Relaxed crystal structures

Zr2Ru2PtGe2 (P-4m2), relaxed in r2SCAN:
{"group": "P-4m2", "cell": {"a": 4.242, "c": 6.8}, "sites": [["Ru", "1a", 0, 0, 0], ["Ru", "1b", 0.5, 0.5, 0], ["Pt", "1c", 0.5, 0.5, 0.5], ["Zr", "2g", 0, 0.5, 0.2635], ["Ge", "2g", 0, 0.5, 0.7767]]}

Zr2Ru2PtGe2 (P-4m2), no spin, relaxed in r2SCAN:
{"group": "P-4m2", "cell": {"a": 4.25, "c": 6.768}, "sites": [["Zr", "2g", 0, 0.5, 0.2637], ["Ru", "1a", 0, 0, 0], ["Ru", "1b", 0.5, 0.5, 0], ["Pt", "1c", 0.5, 0.5, 0.5], ["Ge", "2g", 0, 0.5, 0.7755]]}
